Relaxed structures from a DFT study of these cases:
- (cyclopentadienyl)tris(dimethylamido)hafnium adsorbed on a full inhibitor layer of butylphosphonic acid (bound by BuPO3H2 → PC4H10O3* + ½ H2; 5.7 per nm²) on bare Ru(0001)
- the reaction [C4H10O3P]H* + HfCp(NMe2)3 → [C4H10O3P]Hf(C5H5)(NMe2)2* + HNMe2 (HfCp(NMe2)3 = (cyclopentadienyl)tris(dimethylamido)hafnium) at a full inhibitor layer of butylphosphonic acid (bound by BuPO3H2 → PC4H10O3* + ½ H2; 5.7 per nm²) on bare Ru(0001)
- the reaction HfCp(NMe2)3 → Hf(C5H5)(NMe2)2* + NMe2* (HfCp(NMe2)3 = (cyclopentadienyl)tris(dimethylamido)hafnium) at a full inhibitor layer of butylphosphonic acid (bound by BuPO3H2 → PC4H10O3* + ½ H2; 5.7 per nm²) on bare Ru(0001)
- the reaction HfCp(NMe2)3 → C11H22HfN3* + H* (by C-H scission; HfCp(NMe2)3 = (cyclopentadienyl)tris(dimethylamido)hafnium) at a full inhibitor layer of butylphosphonic acid (bound by BuPO3H2 → PC4H10O3* + ½ H2; 5.7 per nm²) on bare Ru(0001)
- (cyclopentadienyl)tris(dimethylamido)hafnium adsorbed on a full inhibitor layer of butylphosphonic acid (bound by BuPO3H2 → PC4H10O3* + ½ H2; 5.7 per nm²), less one molecule per cell, on bare Ru(0001)
- the reaction [C4H9O3P]H* + HfCp(NMe2)3 → [C4H9O3P]Hf(C5H5)(NMe2)2* + HNMe2 (HfCp(NMe2)3 = (cyclopentadienyl)tris(dimethylamido)hafnium) at a full inhibitor layer of butylphosphonic acid (bound by BuPO3H2 → PC4H10O3* + ½ H2; 5.7 per nm²), less one molecule per cell, on bare Ru(0001)
- the reaction HfCp(NMe2)3 → C11H22HfN3* + H* (by C-H scission; HfCp(NMe2)3 = (cyclopentadienyl)tris(dimethylamido)hafnium) at a full inhibitor layer of butylphosphonic acid (bound by BuPO3H2 → PC4H10O3* + ½ H2; 5.7 per nm²), less one molecule per cell, on bare Ru(0001)
- the reaction HfCp(NMe2)3 → Hf(C5H5)(NMe2)2* + NMe2* (HfCp(NMe2)3 = (cyclopentadienyl)tris(dimethylamido)hafnium) at a full inhibitor layer of butylphosphonic acid (bound by BuPO3H2 → PC4H10O3* + ½ H2; 5.7 per nm²), less one molecule per cell, on bare Ru(0001)

They can include metastable forms and reference structures, such as a clean host or a free molecule. Learned potentials proposed many of the starting structures, and made any amorphous part.

A slab (C47H113HfN3O27P9Ru100), relaxed in r2SCAN+rVV10 with the first 50 atoms held:
300
Lattice="13.485 0 0 -6.7425 11.6784 0 0 0 35" pbc="T T F"
Ru 0 1.557 6
Ru 2.697 1.557 6
Ru 5.394 1.557 6
Ru 8.091 1.557 6
Ru 10.788 1.557 6
Ru -1.349 3.893 6
Ru 1.348 3.893 6
Ru 4.045 3.893 6
Ru 6.742 3.893 6
Ru 9.439 3.893 6
Ru -2.697 6.229 6
Ru 0 6.229 6
Ru 2.697 6.229 6
Ru 5.394 6.229 6
Ru 8.091 6.229 6
Ru -4.046 8.564 6
Ru -1.349 8.564 6
Ru 1.348 8.564 6
Ru 4.045 8.564 6
Ru 6.742 8.564 6
Ru -5.394 10.9 6
Ru -2.697 10.9 6
Ru 0 10.9 6
Ru 2.697 10.9 6
Ru 5.394 10.9 6
Ru 1.348 0.779 8.126
Ru 4.045 0.779 8.126
Ru 6.742 0.779 8.126
Ru 9.439 0.779 8.126
Ru 12.136 0.779 8.126
Ru 0 3.114 8.126
Ru 2.697 3.114 8.126
Ru 5.394 3.114 8.126
Ru 8.091 3.114 8.126
Ru 10.788 3.114 8.126
Ru -1.349 5.45 8.126
Ru 1.348 5.45 8.126
Ru 4.045 5.45 8.126
Ru 6.742 5.45 8.126
Ru 9.439 5.45 8.126
Ru -2.697 7.786 8.126
Ru 0 7.786 8.126
Ru 2.697 7.786 8.126
Ru 5.394 7.786 8.126
Ru 8.091 7.786 8.126
Ru -4.046 10.121 8.126
Ru -1.349 10.121 8.126
Ru 1.348 10.121 8.126
Ru 4.045 10.121 8.126
Ru 6.742 10.121 8.126
Ru 2.701 1.559 10.248
Ru 5.399 1.553 10.242
Ru 10.787 1.555 10.243
Ru 0.002 1.563 10.255
Ru 8.09 1.561 10.257
Ru -1.35 3.889 10.266
Ru 1.343 3.9 10.262
Ru 4.04 3.899 10.25
Ru 6.753 3.892 10.254
Ru 9.428 3.893 10.271
Ru -2.702 6.225 10.266
Ru 0.001 6.225 10.265
Ru 2.689 6.232 10.268
Ru 5.394 6.231 10.25
Ru 8.092 6.233 10.257
Ru -4.048 8.56 10.257
Ru -1.346 8.563 10.255
Ru 1.351 8.559 10.267
Ru 4.045 8.563 10.26
Ru 6.742 8.568 10.26
Ru -5.394 10.896 10.26
Ru -2.69 10.895 10.253
Ru 0.009 10.895 10.258
Ru 2.704 10.886 10.256
Ru 5.397 10.897 10.262
Ru 9.434 0.75 12.262
Ru 1.364 0.787 12.283
Ru 4.062 0.781 12.266
Ru 6.732 0.767 12.283
Ru 12.127 0.798 12.27
Ru -0.001 3.109 12.31
Ru 2.693 3.112 12.274
Ru 5.388 3.11 12.256
Ru 8.075 3.087 12.331
Ru 10.771 3.096 12.286
Ru -1.362 5.446 12.301
Ru 6.739 5.445 12.277
Ru 1.349 5.463 12.312
Ru 4.047 5.467 12.296
Ru 9.423 5.458 12.303
Ru -2.692 7.784 12.284
Ru -0.003 7.772 12.287
Ru 2.718 7.802 12.322
Ru 5.397 7.782 12.256
Ru 8.076 7.796 12.301
Ru -4.034 10.121 12.281
Ru -1.316 10.125 12.291
Ru 1.375 10.105 12.283
Ru 4.063 10.094 12.319
Ru 6.75 10.127 12.314
O 9.296 0.593 14.308
O 12.045 0.796 14.318
O 4.064 0.789 14.37
O 2.64 3.124 14.396
O 10.679 3.101 14.369
O 5.213 3.213 14.439
O 6.655 5.275 14.356
O 9.456 5.405 14.445
O -0.152 7.701 14.375
O 8.143 7.943 14.393
O -3.921 10.191 14.437
O 1.539 0.619 14.541
O 7.992 2.826 14.529
O 0.091 3.245 14.489
O 1.386 5.369 14.455
O -2.6 8.025 14.515
O -1.129 10.089 14.465
O 4.295 10.052 14.472
O 6.773 0.697 14.57
H 4.268 2.913 14.581
H -0.834 4.459 14.646
O -1.528 5.218 14.647
O 4.127 5.486 14.555
O 3.034 7.731 14.594
H -3.301 8.738 14.616
O 6.73 10.429 14.557
H -5.917 11.479 14.599
H 3.449 6.812 14.727
H -0.164 11.416 14.762
P 1.425 3.9 14.907
P 10.554 4.488 14.949
P 5.341 11.078 14.898
P -3.804 11.634 14.917
P 8.18 1.389 14.95
P 5.386 4.734 14.954
P -1.166 8.648 14.954
H 5.487 8.518 15.084
O 1.553 9.587 15.527
H 8.225 5.816 15.618
H 1.19 6.51 15.612
O 5.881 7.792 15.619
P 7.462 7.755 15.693
P 2.268 8.338 15.857
O 7.84 6.38 16.348
O 1.435 7.099 16.385
H -0.729 1.644 16.485
C 8.545 1.154 16.701
H 9.596 1.468 16.732
C 1.535 3.863 16.705
H 6.663 4.174 16.74
C 10.335 4.294 16.723
C 5.602 4.432 16.713
H 7.643 9.89 16.651
C 5.219 11.33 16.683
C -3.691 11.612 16.711
H 8.556 0.061 16.806
H 3.457 2.052 16.794
H 9.296 3.956 16.817
C -1.258 8.59 16.757
H 5.07 3.5 16.922
H -4.422 8.897 16.932
H 4.15 11.482 16.86
H 1.685 2.815 16.976
H 10.958 3.447 17.021
H 2.446 4.412 16.971
H -2.315 8.418 16.986
C 7.97 8.901 16.964
H 4.211 9.134 16.993
H -3.162 10.701 16.996
H 0.042 5.377 17.071
H -0.729 7.684 17.06
H -4.707 11.495 17.088
C 12.78 0.828 17.214
H -0.518 3.727 17.244
H 5.497 10.414 17.209
H -1.187 10.713 17.176
H 0.343 0.521 17.281
H 4.783 1.06 17.324
H -3.5 6.344 17.279
C 3.376 8.498 17.257
C 3.693 1.151 17.364
H 0.323 9.893 17.422
C 0.32 4.394 17.452
H 5.522 6.465 17.473
H 3.772 7.503 17.457
C -2.906 5.495 17.625
H -1.86 5.8 17.564
C -0.752 9.785 17.559
H 7.676 2.877 17.686
C 5.294 5.453 17.8
C 7.798 1.806 17.857
H 6.79 1.389 17.95
H 4.223 5.429 18.029
H 6.395 8.638 18.425
C 7.489 8.564 18.373
H 2.486 10.11 18.384
H 11.481 2.018 18.454
C 2.648 9.031 18.494
C 12.318 1.326 18.59
H 7.736 7.524 18.61
H 1.653 8.582 18.571
C 3.215 1.302 18.805
H 2.123 1.418 18.803
H 7.152 5.347 18.836
H 2.292 5.769 18.817
H -0.362 1.918 19.034
H 9.565 2.061 19.031
H 3.649 3.414 19.013
C 0.543 4.483 18.961
C -1.096 9.611 19.033
H 9.173 4.881 19.127
C 6.101 5.125 19.052
C 10.224 5.188 19.075
H -2.179 9.467 19.138
C 8.58 1.602 19.155
H 6.053 4.05 19.232
H 0.81 6.616 19.213
H -5.609 10.523 19.192
H 4.267 11.384 19.191
H 3.41 0.369 19.348
H 8.767 0.531 19.291
H 1.036 3.566 19.307
H -4.274 9.409 19.33
H 10.803 4.323 19.422
C 1.365 5.691 19.389
H -0.642 8.681 19.396
C -5.364 9.478 19.418
C 3.857 2.472 19.529
H -0.43 4.516 19.461
H 5.654 0.032 19.553
C 11.887 0.236 19.561
H 4.941 2.35 19.567
H -3.605 7.238 19.674
H 4.427 9.122 19.705
H 5.934 11.176 19.717
C 3.404 8.739 19.783
H 3.493 7.654 19.892
C -0.646 10.774 19.899
H 0.438 10.889 19.862
C -3.02 6.372 19.996
H -1.967 6.669 19.981
H 5.718 6.943 20.176
H 7.826 3.258 20.338
C 5.651 5.861 20.302
C 7.931 2.173 20.407
H 1.628 5.639 20.448
H 11.626 0.654 20.537
H 4.611 5.62 20.541
H 6.938 1.75 20.579
H 3.497 2.569 20.555
C 7.703 9.132 20.839
H -0.93 10.636 20.945
H -1.166 2.904 21.047
H -3.284 6.144 21.031
C 2.725 9.321 21.015
H 6.624 9.253 20.977
H 2.659 10.411 20.952
H 7.949 8.093 21.073
H 1.707 8.933 21.117
H 1.202 2.118 21.193
H 6.262 5.587 21.166
H 0.547 0.474 21.317
H 8.538 1.961 21.29
H 2.27 0.772 21.599
H -0.383 5.416 21.588
H -5.281 9.769 21.569
C 1.261 1.184 21.761
H 3.27 9.072 21.928
C -1.352 3.446 21.962
C -0.942 4.769 22.246
H 3.836 4.162 22.444
H 2.593 6.204 22.441
C 11.444 2.95 23.097
N 1.012 1.413 23.168
H 11.018 1.962 23.194
H 3.291 2.782 23.422
C 3.334 3.872 23.379
C 2.084 5.888 23.366
H 1.096 6.349 23.38
N 1.999 4.446 23.462
C -1.376 5.091 23.553
H -6.306 11.099 23.607
Hf 0.38 3.244 23.807
H -4.58 11.436 23.793
C 1.158 0.19 23.925
C -2.057 3.967 24.078
H -1.215 6.027 24.068
H 3.973 4.221 24.205
H 2.662 6.311 24.202
H 1.012 0.378 24.989
H 10.987 3.898 25.06
H 12.215 1.727 25.831
N 0.435 2.964 25.824
H 2.134 4.128 26.211
C -0.571 2.199 26.528
C 1.379 3.555 26.75
H -0.117 1.395 27.126
H -1.158 2.824 27.221
H 1.892 2.784 27.344
H 0.88 4.231 27.462

A slab (C47H113HfN3O27P9Ru100), relaxed in r2SCAN+rVV10 with the first 50 atoms held:
300
Lattice="13.485 0 0 -6.7425 11.6784 0 0 0 35" pbc="T T F"
Ru 0 1.557 6
Ru 2.697 1.557 6
Ru 5.394 1.557 6
Ru 8.091 1.557 6
Ru 10.788 1.557 6
Ru -1.349 3.893 6
Ru 1.348 3.893 6
Ru 4.045 3.893 6
Ru 6.742 3.893 6
Ru 9.439 3.893 6
Ru -2.697 6.229 6
Ru 0 6.229 6
Ru 2.697 6.229 6
Ru 5.394 6.229 6
Ru 8.091 6.229 6
Ru -4.046 8.564 6
Ru -1.349 8.564 6
Ru 1.348 8.564 6
Ru 4.045 8.564 6
Ru 6.742 8.564 6
Ru -5.394 10.9 6
Ru -2.697 10.9 6
Ru 0 10.9 6
Ru 2.697 10.9 6
Ru 5.394 10.9 6
Ru 1.348 0.779 8.126
Ru 4.045 0.779 8.126
Ru 6.742 0.779 8.126
Ru 9.439 0.779 8.126
Ru 12.136 0.779 8.126
Ru 0 3.114 8.126
Ru 2.697 3.114 8.126
Ru 5.394 3.114 8.126
Ru 8.091 3.114 8.126
Ru 10.788 3.114 8.126
Ru -1.349 5.45 8.126
Ru 1.348 5.45 8.126
Ru 4.045 5.45 8.126
Ru 6.742 5.45 8.126
Ru 9.439 5.45 8.126
Ru -2.697 7.786 8.126
Ru 0 7.786 8.126
Ru 2.697 7.786 8.126
Ru 5.394 7.786 8.126
Ru 8.091 7.786 8.126
Ru -4.046 10.121 8.126
Ru -1.349 10.121 8.126
Ru 1.348 10.121 8.126
Ru 4.045 10.121 8.126
Ru 6.742 10.121 8.126
Ru 5.399 1.551 10.24
Ru 10.788 1.555 10.246
Ru 4.038 3.898 10.249
Ru 0.002 1.56 10.256
Ru 2.699 1.559 10.252
Ru 8.092 1.562 10.254
Ru -1.346 3.9 10.268
Ru 1.345 3.898 10.261
Ru 6.756 3.893 10.253
Ru 9.428 3.894 10.267
Ru -2.698 6.226 10.274
Ru -0.002 6.225 10.267
Ru 2.688 6.232 10.27
Ru 5.393 6.228 10.251
Ru 8.091 6.233 10.259
Ru -4.049 8.561 10.261
Ru -1.347 8.564 10.256
Ru 1.353 8.558 10.265
Ru 4.044 8.559 10.256
Ru 6.741 8.563 10.257
Ru -5.393 10.898 10.26
Ru -2.692 10.896 10.253
Ru 0.009 10.898 10.252
Ru 2.706 10.889 10.251
Ru 5.396 10.898 10.258
Ru 5.39 3.106 12.245
Ru 9.44 0.748 12.258
Ru 1.361 0.781 12.292
Ru 4.062 0.784 12.271
Ru 6.738 0.773 12.279
Ru 12.126 0.791 12.278
Ru -0.002 3.103 12.301
Ru 2.689 3.116 12.285
Ru 8.09 3.087 12.328
Ru 10.783 3.106 12.278
Ru 6.735 5.441 12.284
Ru 9.418 5.444 12.3
Ru -1.36 5.459 12.334
Ru 1.337 5.457 12.314
Ru 4.041 5.459 12.297
Ru -2.692 7.795 12.292
Ru 0 7.783 12.284
Ru 2.718 7.798 12.324
Ru 5.394 7.777 12.253
Ru 8.075 7.792 12.305
Ru -4.035 10.126 12.284
Ru -1.314 10.139 12.285
Ru 1.377 10.108 12.274
Ru 4.063 10.089 12.303
Ru 6.745 10.115 12.298
O 9.314 0.565 14.306
O 4.056 0.818 14.389
O 12.018 0.793 14.381
O 0.05 3.106 14.442
O 2.589 3.145 14.384
O 5.264 3.162 14.41
O 6.621 5.246 14.37
O 1.29 5.327 14.426
O 9.413 5.292 14.416
O -0.115 7.788 14.362
O 8.149 7.913 14.405
O 4.308 10.015 14.438
O -3.922 10.228 14.439
O 1.509 0.633 14.485
O 8.091 2.831 14.517
O 10.89 3.205 14.498
O 4.097 5.432 14.54
O -1.521 5.481 14.547
O -2.584 8.111 14.524
O -1.103 10.156 14.452
O 6.792 0.736 14.567
H 4.431 2.665 14.617
H -1.637 2.941 14.627
O 3.032 7.698 14.629
H -3.259 8.864 14.611
O 6.718 10.436 14.587
H -6.063 11.261 14.587
H 3.423 6.768 14.737
H -0.185 11.457 14.752
P 2.876 0.016 14.902
P 8.215 1.389 14.943
P 1.321 3.854 14.878
P 5.35 4.681 14.948
P -1.14 8.715 14.95
P 5.286 11.067 14.925
P 10.718 4.755 14.97
H 5.514 8.435 15.064
H 8.146 5.713 15.612
H 1.118 6.461 15.568
O 1.597 9.554 15.624
P 7.493 7.697 15.712
O 5.909 7.769 15.669
P 2.251 8.262 15.905
O 7.849 6.31 16.353
O 1.379 7.027 16.359
C 2.928 0 16.708
C 8.579 1.165 16.69
H 9.65 1.401 16.708
C 1.464 3.846 16.679
H 6.596 4.079 16.74
C 5.54 4.356 16.702
C 10.46 4.537 16.746
H 7.733 9.822 16.685
C 5.117 11.129 16.713
H 8.511 0.079 16.832
H 9.431 4.162 16.8
C -1.218 8.683 16.753
H 3.418 2.095 16.861
H 4.99 3.432 16.899
H 2.353 4.45 16.896
H 4.043 11.011 16.884
H 1.686 2.816 16.961
H -0.154 5.226 17.014
H -2.265 8.471 16.989
H -4.358 8.795 16.955
C 8.034 8.821 16.988
H -3.362 10.736 17.025
H -4.857 11.639 17.037
H 11.829 1.563 17.097
H 11.096 3.71 17.067
H -0.647 7.807 17.068
H 4.27 8.841 17.062
H 5.595 10.233 17.118
H -1.229 10.815 17.112
H -0.068 0.862 17.278
H -3.44 6.569 17.329
C 3.339 8.357 17.335
H 4.705 1.035 17.362
C 3.619 1.168 17.4
H -0.507 3.55 17.388
H 5.441 6.391 17.448
H 0.308 10.048 17.405
C 12.353 0.675 17.467
C 0.257 4.325 17.47
C -0.766 9.916 17.528
H 7.863 2.984 17.613
H 3.585 7.335 17.616
C -2.846 5.724 17.682
H -1.804 6.046 17.677
C 7.895 1.913 17.823
C 5.233 5.378 17.787
H 6.857 1.585 17.94
H 4.165 5.339 18.03
H 2.546 10.136 18.269
H 6.444 8.52 18.422
C 7.54 8.484 18.392
C 2.673 9.074 18.51
H 7.818 7.455 18.644
H 2.202 5.973 18.712
H 1.665 8.679 18.673
C 3.138 1.282 18.844
H 2.046 1.399 18.836
H 7.107 5.279 18.783
H 0.638 6.73 18.924
C 12.088 0.482 18.958
H 9.685 2.101 18.969
C 0.552 4.573 18.952
C 6.059 5.077 19.03
C -1.126 9.772 19.003
H 11.04 0.196 19.087
C 8.679 1.692 19.114
H 3.575 3.385 19.137
H 9.151 5.172 19.127
C 10.227 5.376 19.108
H -2.213 9.659 19.1
C 1.255 5.889 19.246
H -5.641 10.462 19.199
H 8.813 0.614 19.259
H 1.154 3.74 19.334
H 6.003 4.009 19.252
H 5.931 11.306 19.319
H 3.327 0.331 19.356
H 10.713 4.441 19.409
H -0.699 8.836 19.386
C -5.371 9.428 19.443
H -4.278 9.392 19.389
H 5.675 0.201 19.491
H 11.827 2.571 19.45
H -0.389 4.548 19.513
C 3.765 2.424 19.625
H 4.495 9.286 19.629
H -0.035 1.966 19.742
H 4.848 2.299 19.695
C 12.393 1.705 19.8
H -3.371 7.421 19.819
C 3.473 8.924 19.798
H 0.436 11.023 19.821
C -0.652 10.937 19.854
H 3.561 7.859 20.031
C -2.911 6.471 20.105
H -1.83 6.632 20.146
H 5.649 6.945 20.053
H 7.986 3.385 20.282
C 5.646 5.873 20.256
H 1.453 6.002 20.316
C 8.062 2.299 20.363
H 7.059 1.906 20.539
H 3.375 2.478 20.645
H 4.638 5.595 20.582
H 2.792 10.732 20.793
H 12.142 1.544 20.851
C 7.659 9.082 20.853
H -0.945 10.824 20.9
H 6.577 9.2 20.96
C 2.854 9.656 20.979
H 6.326 5.694 21.092
H -3.25 6.224 21.113
H 7.901 8.043 21.093
H 8.663 2.074 21.247
H 1.84 9.296 21.173
H 1.942 0.475 21.302
H 1.097 4.03 21.623
H -5.345 9.719 21.597
H 0.894 1.794 21.826
H 5.847 3.499 21.925
H 3.439 9.514 21.891
C 1.467 0.941 22.178
H 5.171 1.964 22.484
H 0.758 0.199 22.584
C 1.142 4.291 22.669
H 2.686 5.895 22.709
H -2.936 11.475 22.662
C 5.606 2.906 22.82
N 2.445 1.339 23.161
C 1.974 5.28 23.239
H 6.559 2.683 23.325
H 5.5 5.541 23.318
C 3.265 0.196 23.534
H -0.347 2.912 23.596
N 4.697 3.613 23.697
C 0.376 3.706 23.71
H -4.089 11.054 23.941
Hf 2.803 3.065 24.197
C 5.281 4.858 24.152
H 4.002 0.468 24.293
C 1.737 5.295 24.634
H 6.228 4.683 24.685
H 4.614 5.379 24.844
C 0.743 4.325 24.923
H 2.221 5.934 25.358
H 0.352 4.095 25.902
H 1.171 1.526 26.123
N 3.096 2.376 26.1
H 5.055 3.043 26.417
C 2.024 1.69 26.789
C 4.25 2.538 26.953
H 2.349 0.703 27.151
H 4.634 1.564 27.298
H 1.661 2.252 27.665
H 4.018 3.125 27.856

A slab (C43H103HfN3O24P8Ru100), relaxed in r2SCAN+rVV10 with the first 50 atoms held:
282
Lattice="13.485 0 0 -6.7425 11.6784 0 0 0 35" pbc="T T F"
Ru 0 1.557 6
Ru 2.697 1.557 6
Ru 5.394 1.557 6
Ru 8.091 1.557 6
Ru 10.788 1.557 6
Ru -1.349 3.893 6
Ru 1.348 3.893 6
Ru 4.045 3.893 6
Ru 6.742 3.893 6
Ru 9.439 3.893 6
Ru -2.697 6.229 6
Ru 0 6.229 6
Ru 2.697 6.229 6
Ru 5.394 6.229 6
Ru 8.091 6.229 6
Ru -4.046 8.564 6
Ru -1.349 8.564 6
Ru 1.348 8.564 6
Ru 4.045 8.564 6
Ru 6.742 8.564 6
Ru -5.394 10.9 6
Ru -2.697 10.9 6
Ru 0 10.9 6
Ru 2.697 10.9 6
Ru 5.394 10.9 6
Ru 1.348 0.779 8.126
Ru 4.045 0.779 8.126
Ru 6.742 0.779 8.126
Ru 9.439 0.779 8.126
Ru 12.136 0.779 8.126
Ru 0 3.114 8.126
Ru 2.697 3.114 8.126
Ru 5.394 3.114 8.126
Ru 8.091 3.114 8.126
Ru 10.788 3.114 8.126
Ru -1.349 5.45 8.126
Ru 1.348 5.45 8.126
Ru 4.045 5.45 8.126
Ru 6.742 5.45 8.126
Ru 9.439 5.45 8.126
Ru -2.697 7.786 8.126
Ru 0 7.786 8.126
Ru 2.697 7.786 8.126
Ru 5.394 7.786 8.126
Ru 8.091 7.786 8.126
Ru -4.046 10.121 8.126
Ru -1.349 10.121 8.126
Ru 1.348 10.121 8.126
Ru 4.045 10.121 8.126
Ru 6.742 10.121 8.126
Ru 5.403 1.556 10.247
Ru 10.778 1.553 10.242
Ru 0.002 6.225 10.239
Ru 0.004 1.564 10.254
Ru 2.698 1.561 10.255
Ru 8.1 1.558 10.261
Ru -1.353 3.889 10.258
Ru 1.342 3.898 10.258
Ru 4.044 3.896 10.256
Ru 6.75 3.898 10.262
Ru 9.433 3.897 10.258
Ru -2.704 6.222 10.254
Ru 2.696 6.227 10.258
Ru 5.4 6.231 10.251
Ru 8.092 6.231 10.254
Ru -4.054 8.562 10.263
Ru -1.351 8.56 10.252
Ru 1.349 8.562 10.275
Ru 4.047 8.573 10.252
Ru 6.743 8.567 10.263
Ru -5.396 10.9 10.266
Ru -2.693 10.894 10.255
Ru 0.018 10.884 10.269
Ru 2.695 10.89 10.284
Ru 5.394 10.902 10.265
Ru 1.369 0.791 12.299
Ru 4.069 0.783 12.271
Ru 6.746 0.753 12.268
Ru 9.432 0.777 12.315
Ru 12.121 0.823 12.263
Ru -0.023 3.125 12.306
Ru 2.684 3.122 12.286
Ru 5.384 3.114 12.273
Ru 8.096 3.125 12.309
Ru 10.77 3.148 12.274
Ru -1.387 5.428 12.271
Ru 9.467 5.43 12.275
Ru 1.338 5.468 12.296
Ru 4.052 5.464 12.293
Ru 6.755 5.451 12.311
Ru -0.033 7.743 12.28
Ru -2.724 7.755 12.287
Ru 2.741 7.785 12.285
Ru 5.399 7.796 12.251
Ru 8.074 7.786 12.316
Ru -4.039 10.128 12.292
Ru -1.328 10.108 12.284
Ru 4.075 10.12 12.326
Ru 6.738 10.127 12.314
Ru 1.365 10.063 12.362
O 12 0.946 14.32
O 4.13 0.774 14.407
O 7.999 2.998 14.429
O 0.028 3.224 14.408
O 2.585 3.197 14.425
O 1.31 5.401 14.418
O -0.379 7.539 14.354
O 8.083 7.951 14.433
O -1.245 9.994 14.38
O -3.952 10.23 14.446
O 1.578 0.696 14.496
O 6.772 0.729 14.472
O 9.252 0.762 14.457
O 5.121 3.233 14.514
O 6.637 5.267 14.475
O 3.248 7.799 14.472
O 4.274 10.202 14.511
H 4.116 3.043 14.583
O 4.106 5.517 14.577
O -2.77 7.967 14.566
H -3.445 8.703 14.633
H -6.074 11.338 14.635
H 5.834 0.928 14.726
H 3.577 6.854 14.703
O 1.496 9.561 14.672
O 6.682 10.566 14.668
P 2.907 0.008 14.908
P 8.074 1.574 14.927
P 1.295 3.926 14.878
P -1.314 8.585 14.912
P 5.33 4.742 15.026
P 5.263 11.259 14.958
H 5.56 8.566 15.102
H 1.255 6.601 15.417
P 2.229 8.529 15.458
H 7.578 5.702 15.669
P 7.487 7.769 15.774
O 5.904 7.923 15.759
O 1.486 7.31 16.109
O 7.791 6.362 16.397
H -0.99 1.953 16.546
C 2.995 0.007 16.712
C 8.019 1.65 16.716
H 8.743 3.679 16.74
C 1.338 3.965 16.68
C -1.255 8.674 16.717
H -5.629 9.865 16.732
C 5.161 11.58 16.73
H 3.278 2.141 16.817
C 5.439 4.506 16.813
H -0.026 5.643 16.83
H 4.088 9.04 16.838
H -1.107 10.83 16.758
H 10.85 0.121 16.93
H 9.996 2.487 16.948
H 2.303 4.425 16.928
C 3.015 9.208 16.933
H 2.855 10.284 16.866
H 0.319 0.897 16.978
H 6.988 1.874 17.012
H 1.374 2.933 17.037
H 4.881 3.588 17.017
H 6.492 4.258 16.991
H -4.284 8.764 16.982
C 8.113 8.854 17.036
H -3.208 10.789 17.024
H 8.262 0.663 17.122
H -0.686 7.812 17.066
H -2.281 8.535 17.076
H 0.391 10.026 17.072
H -4.77 11.565 17.076
C 12.746 1.095 17.175
C 8.966 2.73 17.237
H 4.692 1.214 17.267
C -0.679 9.973 17.285
H 5.415 10.672 17.284
C 3.6 1.247 17.358
H -0.701 4.129 17.377
C 0.214 4.73 17.38
H 5.197 6.595 17.383
C 4.988 5.602 17.778
H 3.899 5.547 17.898
H 1.442 8.707 18.345
C 2.532 8.669 18.278
H 2.796 7.612 18.368
C 7.618 8.537 18.45
H 7.499 7.458 18.572
H 6.625 8.978 18.599
C 12.551 1.428 18.653
C 8.876 2.9 18.743
C 3.188 1.346 18.824
H 11.499 1.688 18.825
C 0.614 5.093 18.809
H 1.582 5.606 18.776
C -0.936 10.087 18.784
H 6.125 0.551 18.942
H 2.095 1.413 18.871
H -0.358 2.329 18.887
H 10.813 3.841 18.889
H 9.471 4.979 18.86
H 7.836 3.119 19.021
H 6.733 5.647 19.018
H -0.479 6.946 19.011
H -2.019 10.114 18.957
H 3.506 3.471 19.079
C 5.663 5.441 19.138
H 9.124 1.947 19.224
C 9.793 4.005 19.244
H 3.459 0.415 19.336
H -0.581 9.18 19.287
H 2.963 10.517 19.309
H 0.805 11.264 19.321
H 0.779 4.175 19.388
H -3.95 8.517 19.404
H 4.223 9.312 19.438
C 3.134 9.44 19.447
H -4.701 10.1 19.38
C -0.283 11.306 19.42
H -6.269 11.627 19.389
H 4.89 2.471 19.534
H 5.6 4.402 19.466
H -1.39 5.532 19.526
C -0.396 5.983 19.518
C -4.909 9.035 19.527
H 5.529 11.139 19.543
C 12.952 0.312 19.609
C 3.799 2.529 19.55
H 5.11 7.389 19.912
C 5.054 6.337 20.201
H 9.822 4.053 20.335
H 3.999 6.089 20.345
H -0.518 11.378 20.485
H 12.943 0.657 20.646
H 3.49 2.571 20.597
H -0.107 6.175 20.554
C 2.567 8.991 20.786
H 2.673 7.911 20.909
C 8.037 8.796 20.931
H 1.502 9.228 20.854
H 7.827 7.734 21.089
H 7.103 9.344 21.09
H 9.758 1.696 21.181
H 7.17 2.219 21.176
H 7.851 4.817 21.168
H 5.554 6.221 21.165
H -1.463 3.818 21.386
H 8.922 0.162 21.501
H -2.822 5.884 21.508
H 10.687 0.269 21.635
H 3.071 9.475 21.625
H -4.737 9.116 21.695
C 9.749 0.813 21.827
C 7.066 2.908 22.003
C 7.425 4.275 21.999
C -1.66 3.68 22.461
C -2.973 5.664 22.576
H 11.862 2.613 22.683
N 10.539 4.241 22.847
H 9.563 6.108 22.88
H -0.836 4.17 23.002
H -2.173 6.186 23.124
N 9.646 1.201 23.218
C 6.555 2.594 23.287
C 7.139 4.805 23.279
H 6.208 1.622 23.608
Hf 9.028 3.099 23.618
H 7.298 5.825 23.599
H 2.262 10.995 23.949
H 4.014 11.235 23.93
C 9.796 0.068 24.1
C 6.599 3.766 24.073
H 9.767 0.39 25.142
H 6.289 3.854 25.103
N 9.329 3.177 25.63
H -2.472 4.424 25.589
H 7.697 1.922 26.074
C 10.352 3.944 26.311
C 8.451 2.53 26.581
H 10.965 3.302 26.962
H 9.916 4.726 26.951
H 9.013 1.86 27.25
H 7.924 3.256 27.221
